Relaxed point defects in Sc4SeS5 (C2/m)

Each is one defect in a periodic cell, named by the atoms that it adds and removes. Nearby atoms may have rearranged, and its site needn't be the most stable one. Unless it was free, the lattice is the bulk crystal's, which may come from another functional.

One S vacancy (S24Sc20Se5, charge +2), relaxed in r2SCAN:
49
Lattice="8.0656 -5.5981 -0.0154 -2.0273 -7.4641 7.3779 -6.0383 -5.5981 -7.3625" pbc="T T T"
S -0.829 -9.311 -6.373
Sc 1.564 -9.335 -5.371
Sc -6.459 -7.451 -5.35
S 3.992 -9.355 -4.934
S -4.051 -7.454 -4.933
S 1.027 -11.196 -3.683
S 0.949 -7.427 -3.689
S -1.964 -13.083 -2.449
S -1.998 -9.306 -2.402
S -1.981 -1.878 -2.393
Sc 0.457 -13.074 -2.014
Sc 0.448 -9.329 -2.003
Sc 0.877 -5.588 -1.957
S 2.872 -13.093 -1.013
S -5.198 -11.203 -0.987
S 2.872 -9.289 -0.997
S 2.998 -5.592 -0.966
Sc -2.679 -14.937 -0.89
Sc -2.695 -11.269 -0.9
Sc 5.506 -5.522 -0.878
Sc 5.311 -9.066 -0.696
Sc -2.77 -7.73 -0.676
Se -0.035 -7.421 -0.087
Se -0.026 -3.77 -0.085
Se 0 -14.94 -0.008
Se -8.041 -13.06 0.01
Se -0.005 -11.195 -0.027
Sc 2.664 -11.216 0.822
S -2.844 -5.597 0.759
Sc -5.383 -13.055 0.856
Sc -5.449 -9.365 0.907
Sc 2.635 -7.46 0.924
Sc 2.704 -3.69 0.888
S -2.88 -13.078 0.978
S -2.902 -9.429 1.067
S 5.177 -7.379 1.064
Sc -0.474 -13.067 1.955
Sc -0.459 -9.352 1.999
Sc -0.483 -5.596 1.97
S 1.949 -13.054 2.398
S 1.948 -9.346 2.401
S 1.927 -5.572 2.4
S -1.042 -7.471 3.643
S -1.029 -3.733 3.644
S -1.081 -11.227 3.683
S 4.1 -11.191 4.913
Sc -1.551 -9.326 5.377
Sc -1.53 -5.59 5.35
S 0.842 -9.345 6.372

One Se vacancy (S25Sc20Se4, charge +2), relaxed in r2SCAN:
49
Lattice="8.0656 -5.5981 -0.0154 -2.0273 -7.4641 7.3779 -6.0383 -5.5981 -7.3625" pbc="T T T"
S -0.824 -9.41 -6.461
Sc 1.432 -13.131 -5.288
Sc 1.406 -9.219 -5.264
S 3.824 -9.402 -5.051
S -4.218 -7.39 -5.014
S 0.97 -11.183 -3.678
S 0.998 -7.433 -3.644
S -1.961 -13.079 -2.438
S -1.965 -9.317 -2.425
S -2.033 -5.579 -2.449
Sc 0.452 -13.032 -1.951
Sc 0.363 -5.576 -2.006
Sc 0.462 -9.336 -1.95
S 2.859 -13.087 -0.992
S 2.882 -9.298 -0.981
S 2.764 -5.568 -0.998
Sc 5.193 -5.596 -0.997
Sc -2.652 -14.931 -0.907
S -5.232 -11.309 -0.926
Sc -2.677 -11.192 -0.911
Sc 5.39 -9.322 -0.887
Sc -2.704 -7.466 -0.868
Se 0.001 -14.975 -0.011
Se 0.001 -11.205 0
Se -0.007 -7.453 -0.006
Se -0.006 -3.681 0.003
Sc 2.697 -11.192 0.863
Sc -5.395 -9.336 0.881
Sc 2.672 -7.464 0.906
S 5.228 -7.347 0.918
Sc 2.647 -3.725 0.899
Sc -5.201 -13.062 0.988
S -2.771 -13.089 0.991
S -2.888 -9.359 0.976
S -2.866 -5.57 0.986
Sc -0.468 -9.321 1.944
Sc -0.458 -5.623 1.943
Sc -0.371 -13.082 1.999
S 2.026 -13.081 2.442
S 1.959 -9.339 2.418
S 1.955 -5.576 2.431
S -1.005 -11.224 3.638
S 7.05 -9.329 3.672
S -0.975 -7.472 3.669
S 4.212 -11.269 5.008
S -3.831 -9.256 5.043
Sc -1.412 -9.436 5.258
Sc -1.438 -5.527 5.283
S 0.819 -9.248 6.452

One Sc vacancy (S25Sc19Se5, charge -3), relaxed in r2SCAN:
49
Lattice="8.0656 -5.5981 -0.0154 -2.0273 -7.4641 7.3779 -6.0383 -5.5981 -7.3625" pbc="T T T"
S -0.852 -9.322 -6.358
Sc 1.556 -9.328 -5.371
Sc -6.497 -7.5 -5.403
S -4.058 -7.491 -4.993
S 1.021 -11.203 -3.68
S -7.044 -9.332 -3.656
S 1.032 -7.552 -3.746
S -1.966 -13.062 -2.379
S -1.971 -9.333 -2.397
S -2.192 -5.594 -2.416
S -1.966 -1.87 -2.386
Sc 0.48 -13.04 -1.986
Sc 0.474 -9.224 -1.996
S 2.86 -13.068 -0.993
S -5.169 -11.199 -0.996
S 2.865 -9.328 -1.003
S 2.945 -5.597 -1.003
Sc -2.642 -7.377 -0.896
Sc -2.642 -3.812 -0.889
Sc -2.664 -14.939 -0.832
Sc -2.657 -11.169 -0.831
Sc 5.374 -5.626 -0.811
Se 0.001 -14.924 -0.002
Se -0.003 -11.203 0
Se -0.019 -7.44 0.024
Se -0.013 -3.741 0.034
Sc 2.667 -7.416 0.772
Sc 2.656 -3.793 0.78
Sc -5.386 -13.08 0.877
Sc 2.658 -11.18 0.854
Sc -5.387 -9.314 0.865
S -2.874 -13.064 1.014
S -2.902 -9.321 1
S 5.181 -7.477 1.025
S -2.906 -5.601 1.05
Sc -0.456 -5.609 1.944
Sc -0.449 -9.313 1.971
Sc -0.514 -13.055 2.168
S 1.96 -13.059 2.411
S -6.08 -11.199 2.387
S 2.004 -9.299 2.377
S 1.969 -5.597 2.407
S -1 -11.104 3.621
S -1.011 -7.459 3.7
S 4.084 -11.203 4.988
Sc -1.565 -9.439 5.353
Sc -1.552 -5.609 5.381
S 0.87 -9.332 6.355
Se -2 -7.482 7.368

One Sc vacancy (S25Sc19Se5, charge -2, atomic moments summing to 0.6 μB), loosely relaxed in r2SCAN:
49
Lattice="8.0656 -5.5981 -0.0154 -2.0273 -7.4641 7.3779 -6.0383 -5.5981 -7.3625" pbc="T T T"
S -0.857 -9.319 -6.361
Sc 1.55 -9.339 -5.38
Sc -6.496 -7.492 -5.404
S -4.058 -7.477 -4.977
S 1.02 -11.203 -3.68
S -7.041 -9.331 -3.661
S 1.026 -7.565 -3.75
S -2.116 -5.593 -2.455
S -1.954 -13.071 -2.386
S -1.984 -9.335 -2.37
S -1.973 -1.884 -2.376
Sc 0.476 -13.042 -1.988
Sc 0.471 -9.238 -2.002
S 2.888 -13.06 -1.001
S -5.172 -11.199 -0.987
S 2.902 -9.352 -1.034
S 2.959 -5.589 -1.004
Sc -2.661 -14.939 -0.834
Sc -2.66 -11.21 -0.828
Sc 5.397 -9.292 -0.807
Sc -2.672 -7.491 -0.801
Sc 5.393 -5.596 -0.833
Se 0.009 -14.918 0.01
Se 0.005 -11.201 0.001
Se -0.043 -7.426 -0.021
Se -0.032 -3.743 0.009
Sc 2.65 -7.408 0.755
Sc 2.659 -3.783 0.769
Sc -5.385 -13.085 0.858
Sc 2.664 -11.18 0.861
Sc -5.405 -9.331 0.881
S -2.878 -13.075 1.021
S -2.907 -9.345 1.019
S 5.166 -7.45 1.033
S -2.891 -5.597 1.028
Sc -0.456 -9.309 1.967
Sc -0.453 -5.601 1.952
Sc -0.524 -13.053 2.181
S 1.957 -13.055 2.396
S -6.076 -11.223 2.414
S 1.988 -9.294 2.352
S 1.97 -5.6 2.384
S -1.006 -11.097 3.624
S -1.015 -7.452 3.692
S 4.085 -11.185 4.968
Sc -1.553 -9.424 5.351
Sc -1.556 -5.608 5.387
S 0.874 -9.33 6.348
Se -1.996 -7.487 7.368

One interstitial S atom (S26Sc20Se5, charge -2), loosely relaxed in r2SCAN:
51
Lattice="8.0656 -5.5981 -0.0154 -2.0273 -7.4641 7.3779 -6.0383 -5.5981 -7.3625" pbc="T T T"
S -0.805 -9.376 -6.427
Sc -6.476 -7.436 -5.408
Sc 1.742 -9.215 -5.215
S -4.054 -7.541 -5.075
S -3.872 -4.167 -5.049
S 0.188 -7.479 -3.759
S 1.005 -11.198 -3.686
S -1.94 -13.066 -2.404
S -2.13 -9.371 -2.353
S -2.116 -5.58 -2.353
Sc 0.325 -5.642 -2.067
Sc 0.489 -13.049 -1.989
Sc 0.317 -9.304 -2.049
S 2.844 -9.204 -1.15
S 2.853 -5.6 -1.098
S 2.855 -13.087 -0.981
S -5.16 -11.177 -0.987
Sc -2.595 -14.956 -0.856
Sc 5.362 -9.278 -0.89
Sc 5.397 -5.573 -0.936
Sc -2.688 -11.231 -0.79
Sc -2.756 -7.487 -0.797
Se 0.077 -14.943 -0.028
Se -0.014 -11.184 -0.026
Se -0.052 -7.453 -0.019
Se -0.017 -3.729 -0.041
Sc -5.312 -13.198 0.636
Sc 2.673 -11.051 0.644
Sc 2.662 -7.423 0.759
Sc 2.724 -3.77 0.763
S -2.83 -13.122 0.969
S 5.179 -7.418 0.952
S -2.893 -5.53 0.994
S -2.879 -9.333 1.069
Sc 2.609 -14.925 1.272
Sc -0.467 -9.36 1.969
Sc -0.486 -5.583 1.961
Sc -0.294 -13.196 2.164
S 2.166 -12.627 2.347
S 1.964 -9.238 2.314
S 1.954 -5.589 2.333
S 1.021 -14.932 3.259
S -1.056 -11.212 3.675
S -0.98 -7.458 3.668
S -0.987 -3.713 3.652
S 4.156 -11.182 4.927
S -3.966 -9.324 4.929
Sc -1.536 -9.336 5.36
Sc -1.481 -5.593 5.387
S 0.924 -9.456 6.209
Se -2.013 -7.481 7.315

One interstitial S atom (S26Sc20Se5, charge -1, atomic moments summing to 0.6 μB), relaxed in r2SCAN:
51
Lattice="8.0656 -5.5981 -0.0154 -2.0273 -7.4641 7.3779 -6.0383 -5.5981 -7.3625" pbc="T T T"
S -0.812 -9.359 -6.47
Sc -6.45 -7.425 -5.388
Sc 1.591 -9.235 -5.346
S -4.012 -7.433 -5
S 0.023 -7.552 -3.943
S 1.069 -11.164 -3.72
S -7.007 -9.315 -3.705
S 2.059 -7.386 -3.499
S -1.918 -13.063 -2.457
S -2.002 -9.344 -2.397
S -2 -5.563 -2.364
S -1.96 -1.897 -2.428
Sc 0.512 -9.26 -2.069
Sc 0.5 -5.697 -2.107
Sc 0.507 -13.008 -2.022
S -5.15 -11.192 -1.073
S 2.915 -13.047 -1.048
S 2.922 -9.335 -0.972
S 2.907 -5.57 -0.976
Sc -2.646 -14.938 -0.927
Sc -2.641 -11.206 -0.895
Sc 5.418 -5.605 -0.923
Sc 5.429 -9.322 -0.825
Sc -2.654 -7.462 -0.849
Se 0.032 -14.928 -0.047
Se 0.036 -11.197 -0.03
Se 0.037 -7.461 -0.021
Se 0.042 -3.733 -0.017
Sc -5.358 -13.071 0.759
Sc 2.711 -11.186 0.832
Sc -5.346 -9.338 0.801
Sc 2.716 -3.721 0.84
S -2.853 -13.058 0.91
Sc 2.716 -7.452 0.863
S -2.847 -9.346 0.986
S 5.227 -7.428 0.991
S -2.845 -5.604 1.025
Sc -0.435 -13.128 2.002
Sc -0.435 -9.379 1.954
Sc -0.429 -5.596 1.971
S 2.069 -13.052 2.333
S -6.001 -11.234 2.314
S 1.99 -9.328 2.393
S 1.998 -5.584 2.398
S -0.998 -11.225 3.65
S -0.99 -7.48 3.656
S 4.112 -11.206 4.898
Sc -1.548 -9.371 5.337
Sc -1.528 -5.601 5.343
S 0.88 -9.363 6.303
Se -1.999 -7.466 7.328

One interstitial Sc atom (S25Sc21Se5, charge +3), loosely relaxed in r2SCAN:
51
Lattice="8.0656 -5.5981 -0.0154 -2.0273 -7.4641 7.3779 -6.0383 -5.5981 -7.3625" pbc="T T T"
S -0.814 -9.302 -6.387
Sc 1.499 -9.307 -5.357
Sc -6.462 -7.437 -5.354
S -4.037 -7.399 -4.962
S 1.006 -14.877 -3.695
S 1.032 -11.154 -3.688
S 1.06 -7.448 -3.672
S -1.89 -5.499 -2.471
S -1.969 -13.034 -2.357
S -1.959 -9.281 -2.367
Sc 0.466 -13.017 -2
Sc 0.492 -9.315 -1.971
Sc 0.615 -5.612 -1.912
S 2.912 -12.986 -1.045
S -5.181 -11.157 -1.023
S 2.908 -9.291 -0.984
S 2.926 -5.557 -0.994
Sc -2.625 -14.96 -0.904
Sc -2.671 -11.158 -0.861
Sc -2.67 -7.427 -0.876
Sc 5.407 -5.527 -0.883
Sc 5.39 -9.3 -0.759
Se 0.002 -18.617 -0.012
Se -0.011 -14.905 0.017
Se 0.01 -11.164 0.026
Se 0 -7.432 0.006
Se 0.042 -3.7 0.002
Sc -5.421 -13.103 0.741
Sc -5.422 -9.218 0.73
Sc 2.705 -11.151 0.869
Sc 2.717 -7.425 0.888
S 5.239 -7.398 0.946
Sc 2.694 -3.707 0.919
S -2.834 -5.602 0.976
S -2.917 -9.368 1.139
S -2.923 -12.937 1.16
Sc -0.375 -13.069 1.992
Sc -0.361 -9.263 1.994
Sc -0.415 -5.546 2.019
S 2.01 -13.05 2.408
S -6.009 -11.161 2.373
S 2.015 -9.293 2.441
S 2.003 -5.567 2.437
Sc -3.608 -11.168 3.099
S -1.018 -11.169 3.704
S -0.985 -7.438 3.694
S 4.088 -11.182 4.918
S -3.916 -9.376 4.902
Sc -1.426 -9.254 5.439
Sc -1.528 -5.559 5.353
S 0.915 -9.348 6.345

S in place of one Sc atom (S26Sc19Se5, charge +1), relaxed in r2SCAN:
50
Lattice="8.0656 -5.5981 -0.0154 -2.0273 -7.4641 7.3779 -6.0383 -5.5981 -7.3625" pbc="T T T"
S -0.88 -9.323 -6.385
Sc 1.474 -13.024 -5.431
Sc 1.46 -9.37 -5.439
S -3.875 -7.249 -4.992
S -3.889 -3.945 -4.999
S 1.039 -14.861 -3.71
S 1.019 -11.193 -3.693
S 1.079 -7.516 -3.688
S -2.004 -13.058 -2.37
S -1.956 -9.308 -2.415
S -1.951 -5.599 -2.386
S -1.984 -1.896 -2.412
Sc 0.43 -13.05 -1.987
Sc 0.46 -9.338 -1.965
Sc 0.465 -5.611 -1.984
S -5.235 -11.04 -1.118
S 2.858 -13.003 -1.016
S 2.855 -9.344 -0.969
S 2.871 -5.662 -1.017
Sc -2.797 -14.968 -0.93
Sc -2.788 -11.15 -0.919
Sc 5.376 -9.333 -0.861
Sc 5.403 -5.618 -0.903
Sc -2.679 -7.453 -0.847
Se -0.013 -7.47 0.019
Se 8.02 -5.59 -0.028
Se -0.014 -3.718 0.023
Se -0.083 -14.898 0.058
Se -0.088 -11.248 0.054
Sc -5.375 -9.324 0.724
Sc 2.68 -3.763 0.721
Sc 2.681 -11.181 0.876
Sc 2.651 -7.461 0.901
S -2.913 -9.338 0.983
S 5.172 -7.462 1.005
S -2.886 -5.597 1.015
S -3.229 -13.062 1.065
S -5.34 -13.068 1.192
Sc -0.497 -9.341 2.005
Sc -0.469 -5.579 2.007
Sc -0.279 -13.081 2.099
S 2.069 -13.138 2.437
S 1.93 -9.339 2.425
S 1.966 -5.526 2.396
S -1.065 -11.233 3.668
S -1.04 -7.453 3.681
S 4.068 -11.197 4.937
Sc -1.563 -9.324 5.384
Sc -1.565 -5.59 5.388
S 0.809 -9.489 6.247

S in place of one Sc atom (S26Sc19Se5, charge -1), relaxed in r2SCAN:
50
Lattice="8.0656 -5.5981 -0.0154 -2.0273 -7.4641 7.3779 -6.0383 -5.5981 -7.3625" pbc="T T T"
Se -6.024 -5.591 -7.346
S -0.872 -9.308 -6.335
Sc 1.488 -9.405 -5.433
Sc -6.493 -7.509 -5.374
S -4.084 -7.507 -4.96
S 3.909 -9.298 -4.917
S 1.014 -14.928 -3.671
S 0.996 -11.226 -3.666
S 1.146 -7.602 -3.576
S -0.03 -5.898 -2.889
S -2.036 -5.845 -2.799
S -1.968 -13.055 -2.36
S -1.933 -9.357 -2.367
S -1.953 -1.89 -2.397
Sc 0.472 -13.076 -1.966
Sc 0.491 -9.397 -1.862
S 2.903 -13.068 -0.984
S 2.945 -9.373 -1.038
S 2.954 -5.567 -1.017
S -5.183 -11.189 -0.915
Sc 5.378 -5.579 -0.855
Sc -2.663 -14.924 -0.823
Sc -2.673 -11.207 -0.8
Sc 5.443 -9.233 -0.781
Sc -2.656 -7.567 -0.771
Se -0.011 -14.906 0.036
Se -0.005 -7.447 0.005
Se -0.013 -3.726 0.009
Se 0.006 -11.227 0.059
Sc 2.657 -7.387 0.75
Sc 2.648 -3.769 0.77
Sc 2.639 -14.901 0.912
Sc -5.399 -13.06 0.949
Sc 2.69 -11.183 0.883
S -2.845 -5.603 0.934
S 5.184 -7.466 1.001
S -2.876 -13.05 1.063
S -2.89 -9.333 1.05
Sc -0.37 -9.211 1.981
Sc -0.426 -5.587 1.953
Sc -0.585 -12.948 2.264
S 1.933 -13.032 2.438
S 2.079 -9.261 2.356
S 1.993 -5.587 2.392
S -0.734 -10.892 3.68
S -1.002 -7.389 3.707
S 4.08 -11.171 4.981
Sc -1.52 -9.342 5.375
Sc -1.549 -5.577 5.397
S 0.87 -9.263 6.416

S in place of one Sc atom (S26Sc19Se5, charge -3), relaxed in r2SCAN:
50
Lattice="8.0656 -5.5981 -0.0154 -2.0273 -7.4641 7.3779 -6.0383 -5.5981 -7.3625" pbc="T T T"
S -0.792 -9.341 -6.36
Sc 1.612 -9.344 -5.381
Sc -6.427 -7.492 -5.375
S -3.98 -7.499 -5.048
S 1.152 -7.571 -3.752
S 1.112 -11.201 -3.65
S -6.991 -9.328 -3.642
S -3.308 -5.593 -2.546
S -1.909 -13.051 -2.365
S -1.895 -9.3 -2.399
S -1.913 -1.899 -2.405
S -1.291 -5.597 -2.298
Sc 0.537 -13.045 -1.961
Sc 0.556 -9.2 -1.97
S -5.108 -11.186 -1.016
S 2.995 -5.628 -0.992
S 2.869 -13.107 -0.932
S 2.882 -9.271 -0.919
Sc -2.577 -7.345 -0.906
Sc -2.571 -3.841 -0.902
Sc -2.599 -14.941 -0.825
Sc -2.6 -11.145 -0.835
Sc 5.424 -5.642 -0.826
Se 0.044 -14.928 0.011
Se 0.045 -11.194 0.016
Se 0.056 -7.463 0.1
Se 0.061 -3.71 0.087
Sc -5.328 -13.089 0.803
Sc 2.737 -7.417 0.836
Sc 2.725 -3.807 0.759
Sc 2.703 -11.174 0.881
Sc -5.32 -9.308 0.87
S -2.824 -13.053 1.022
S -2.83 -9.295 0.989
S 5.259 -7.49 1.009
S -2.841 -5.596 1.027
Sc -0.373 -9.305 2.001
Sc -0.383 -5.608 1.97
Sc -0.444 -13.053 2.167
S -6.025 -11.21 2.322
S 2.025 -13.059 2.433
S 2.078 -9.314 2.434
S 2.036 -5.571 2.434
S -0.891 -11.099 3.633
S -0.96 -7.453 3.721
S 4.138 -11.204 4.987
Sc -1.507 -9.447 5.361
Sc -1.503 -5.604 5.391
S 0.941 -9.348 6.324
Se -1.951 -7.491 7.353

S in place of one Sc atom (S26Sc19Se5, charge -2, atomic moments summing to 0.7 μB), loosely relaxed in r2SCAN:
50
Lattice="8.0656 -5.5981 -0.0154 -2.0273 -7.4641 7.3779 -6.0383 -5.5981 -7.3625" pbc="T T T"
S -0.793 -9.334 -6.356
Sc 1.607 -9.333 -5.38
Sc -6.445 -7.481 -5.366
S -3.972 -7.455 -5.007
S -6.992 -9.328 -3.652
S 1.124 -7.556 -3.741
S 1.121 -11.2 -3.646
S -3.295 -5.713 -2.67
S -1.91 -13.054 -2.373
S -1.888 -9.311 -2.414
S -1.919 -1.902 -2.39
S -1.345 -5.601 -2.299
Sc 0.53 -13.051 -1.959
Sc 0.553 -9.212 -1.98
S -5.106 -11.178 -1.021
S 2.938 -9.315 -0.956
S 2.993 -5.616 -0.982
S 2.875 -13.112 -0.926
Sc -2.586 -7.418 -0.894
Sc -2.6 -14.931 -0.828
Sc -2.594 -11.16 -0.837
Sc 5.478 -9.308 -0.823
Sc 5.425 -5.608 -0.835
Se 0.042 -14.926 0.013
Se -7.995 -13.084 -0.005
Se 0.061 -11.196 0.011
Se 0.067 -7.475 0.085
Se 0.064 -3.711 0.087
Sc -5.324 -13.051 0.787
Sc 2.714 -7.411 0.834
Sc 2.743 -3.816 0.776
Sc 2.711 -11.195 0.899
Sc -5.322 -9.309 0.875
S -2.825 -13.046 1.023
S -2.825 -9.306 0.988
S 5.25 -7.477 1.023
S -2.824 -5.598 0.983
Sc -0.368 -9.317 2
Sc -0.386 -5.615 1.975
Sc -0.438 -13.048 2.164
S -6.032 -11.199 2.331
S 2.03 -13.064 2.445
S 2.086 -9.313 2.419
S 2.038 -5.581 2.437
S -0.902 -11.102 3.64
S -0.964 -7.456 3.717
S 4.134 -11.196 4.981
Sc -1.489 -9.431 5.357
Sc -1.504 -5.603 5.392
S 0.932 -9.348 6.353

Se in place of one Sc atom (S25Sc19Se6, charge +1), loosely relaxed in r2SCAN:
50
Lattice="8.0656 -5.5981 -0.0154 -2.0273 -7.4641 7.3779 -6.0383 -5.5981 -7.3625" pbc="T T T"
S -0.844 -9.333 -6.393
Sc 1.52 -13.049 -5.399
Sc 1.515 -9.349 -5.4
S -3.965 -7.352 -4.98
S 1.026 -11.193 -3.686
S -6.994 -9.296 -3.674
S 1.062 -7.493 -3.696
S -1.965 -13.064 -2.414
S -1.953 -9.311 -2.422
S -1.947 -5.598 -2.404
S -1.975 -1.882 -2.406
Sc 0.456 -13.051 -1.985
Sc 0.47 -9.33 -1.982
Sc 0.467 -5.608 -1.984
S 2.872 -13.034 -1.005
S -5.216 -11.141 -1.026
S 2.868 -9.339 -0.973
S 2.881 -5.622 -1.004
Sc -2.722 -14.947 -0.917
Sc -2.719 -11.173 -0.913
Sc 5.387 -9.344 -0.866
Sc -2.672 -7.455 -0.856
Sc 5.386 -5.612 -0.887
Se -0.045 -14.907 0.027
Se -8.037 -13.059 0.017
Se -0.045 -11.221 0.023
Se 0.004 -7.469 0.014
Se 0.004 -3.73 0.009
Sc -5.365 -9.309 0.804
Sc 2.696 -3.759 0.811
Se -5.406 -13.074 0.94
Sc 2.683 -11.188 0.878
Sc 2.674 -7.47 0.894
S -3.041 -13.064 0.977
S -2.885 -9.336 0.982
S 5.199 -7.46 0.994
S -2.877 -5.601 1.014
Sc -0.39 -13.063 2.038
Sc -0.479 -9.34 2
Sc -0.463 -5.597 1.99
S 1.987 -13.104 2.431
S -6.005 -11.299 2.382
S 1.95 -9.339 2.426
S 1.971 -5.559 2.41
S -1.03 -11.21 3.691
S -1.02 -7.462 3.675
S 4.083 -11.212 4.939
Sc -1.576 -9.331 5.363
Sc -1.561 -5.586 5.364
S 0.825 -9.381 6.345

Se in place of one Sc atom (S25Sc19Se6, charge -1), relaxed in r2SCAN:
50
Lattice="8.0656 -5.5981 -0.0154 -2.0273 -7.4641 7.3779 -6.0383 -5.5981 -7.3625" pbc="T T T"
Se -6.02 -5.603 -7.353
S -0.856 -9.309 -6.338
Sc 1.517 -9.403 -5.414
Sc -6.486 -7.515 -5.363
S 3.949 -9.313 -4.957
S -4.068 -7.494 -4.962
S 1.005 -11.224 -3.669
S -7.046 -9.338 -3.647
S 1.243 -7.63 -3.608
Se -0.059 -5.686 -2.916
S -2.221 -5.673 -2.662
S -1.96 -13.062 -2.379
S -1.936 -9.317 -2.371
S -1.942 -1.903 -2.381
Sc 0.476 -13.07 -1.973
Sc 0.502 -9.351 -1.905
S 2.907 -13.066 -0.987
S -5.184 -11.192 -0.95
S 2.938 -9.372 -1.009
S 2.953 -5.583 -0.989
Sc -2.664 -14.936 -0.838
Sc -2.674 -11.199 -0.844
Sc 5.437 -9.269 -0.774
Sc 5.381 -5.596 -0.838
Sc -2.657 -7.539 -0.749
Se -0.01 -14.909 0.026
Se 0.001 -11.215 0.031
Se -0.005 -7.446 0.017
Se -0.01 -3.727 0.036
Sc 2.668 -7.398 0.78
Sc 2.659 -3.776 0.797
Sc -5.398 -13.069 0.912
Sc 2.681 -11.189 0.885
Sc -5.421 -9.316 0.902
S -2.88 -13.047 1.021
S -2.892 -9.35 1.044
S 5.189 -7.47 1.022
S -2.859 -5.608 0.993
Sc -0.41 -9.232 1.975
Sc -0.426 -5.594 1.965
Sc -0.563 -13.007 2.146
S 1.936 -13.051 2.419
S 2.031 -9.285 2.372
S 1.994 -5.596 2.415
S -0.682 -10.955 3.717
S -1.012 -7.413 3.708
S 4.077 -11.191 4.979
Sc -1.523 -9.352 5.398
Sc -1.556 -5.591 5.392
S 0.873 -9.293 6.409

Se in place of one Sc atom (S25Sc19Se6, charge -3), loosely relaxed in r2SCAN:
50
Lattice="8.0656 -5.5981 -0.0154 -2.0273 -7.4641 7.3779 -6.0383 -5.5981 -7.3625" pbc="T T T"
S -0.793 -9.339 -6.356
Sc 1.615 -9.352 -5.378
Sc -6.428 -7.489 -5.368
S -3.978 -7.497 -5.045
S 1.199 -7.581 -3.743
S 1.102 -11.203 -3.648
S -6.992 -9.33 -3.641
S -3.397 -5.586 -2.508
Se -1.234 -5.603 -2.485
S -1.91 -13.052 -2.362
S -1.899 -9.313 -2.4
S -1.914 -1.888 -2.404
Sc 0.535 -13.048 -1.96
Sc 0.55 -9.198 -1.966
S -5.109 -11.187 -1.015
S 2.993 -5.625 -0.993
S 2.861 -13.116 -0.919
S 2.87 -9.265 -0.905
Sc -2.591 -7.358 -0.911
Sc -2.585 -3.829 -0.907
Sc -2.598 -14.943 -0.823
Sc -2.601 -11.148 -0.83
Sc 5.421 -5.637 -0.823
Se 0.043 -14.931 0.016
Se 0.048 -11.195 0.019
Se 0.05 -7.46 0.103
Se 0.052 -3.704 0.093
Sc -5.327 -13.091 0.803
Sc 2.733 -7.406 0.842
Sc 2.721 -3.809 0.763
Sc 2.708 -11.173 0.891
Sc -5.32 -9.316 0.88
S -2.821 -13.053 1.02
S -2.831 -9.297 0.993
S 5.256 -7.486 1.009
S -2.83 -5.595 1.016
Sc -0.368 -9.3 2.002
Sc -0.378 -5.607 1.976
Sc -0.442 -13.053 2.167
S -6.021 -11.219 2.326
S 2.027 -13.061 2.437
S 2.083 -9.308 2.435
S 2.04 -5.566 2.446
S -0.85 -11.09 3.639
S -0.961 -7.451 3.724
S 4.137 -11.203 4.988
Sc -1.507 -9.446 5.363
Sc -1.503 -5.604 5.394
S 0.94 -9.352 6.328
Se -1.952 -7.493 7.354

Se in place of one Sc atom (S25Sc19Se6, charge -2, atomic moments summing to 0.7 μB), loosely relaxed in r2SCAN:
50
Lattice="8.0656 -5.5981 -0.0154 -2.0273 -7.4641 7.3779 -6.0383 -5.5981 -7.3625" pbc="T T T"
S -0.785 -9.332 -6.359
Sc 1.608 -9.352 -5.38
Sc -6.421 -7.494 -5.37
S -3.973 -7.494 -5.028
S 1.103 -11.201 -3.651
S 1.177 -7.575 -3.736
S -6.988 -9.328 -3.638
Se -1.271 -5.565 -2.614
S -3.392 -5.579 -2.513
S -1.911 -13.054 -2.383
S -1.906 -9.274 -2.382
S -1.913 -1.925 -2.379
Sc 0.52 -13.049 -1.973
Sc 0.551 -9.212 -1.97
S -5.109 -11.186 -1.007
S 2.999 -5.62 -0.986
S 2.894 -13.095 -0.94
S 2.898 -9.276 -0.918
Sc -2.597 -14.943 -0.835
Sc -2.601 -11.167 -0.844
Sc -2.602 -7.426 -0.801
Sc 5.43 -5.627 -0.828
Sc -2.586 -3.783 -0.807
Se 0.055 -14.93 0.009
Se 0.052 -11.196 0.007
Se 0.043 -7.436 0.064
Se 0.057 -3.72 0.084
Sc -5.324 -13.094 0.805
Sc 2.733 -7.391 0.837
Sc 2.733 -3.804 0.77
Sc 2.698 -11.172 0.899
Sc -5.336 -9.327 0.877
S -2.816 -13.051 1.005
S -2.84 -9.318 1.009
S 5.253 -7.483 1.027
S -2.827 -5.606 1.032
Sc -0.38 -9.303 1.991
Sc -0.367 -5.596 1.988
Sc -0.439 -13.06 2.152
S 2.028 -13.065 2.426
S -6.015 -11.221 2.35
S 2.065 -9.301 2.421
S 2.048 -5.572 2.447
S -0.874 -11.101 3.638
S -0.958 -7.458 3.713
S 4.137 -11.207 4.979
Sc -1.492 -9.434 5.368
Sc -1.504 -5.609 5.39
S 0.942 -9.351 6.333
Se -1.95 -7.494 7.359
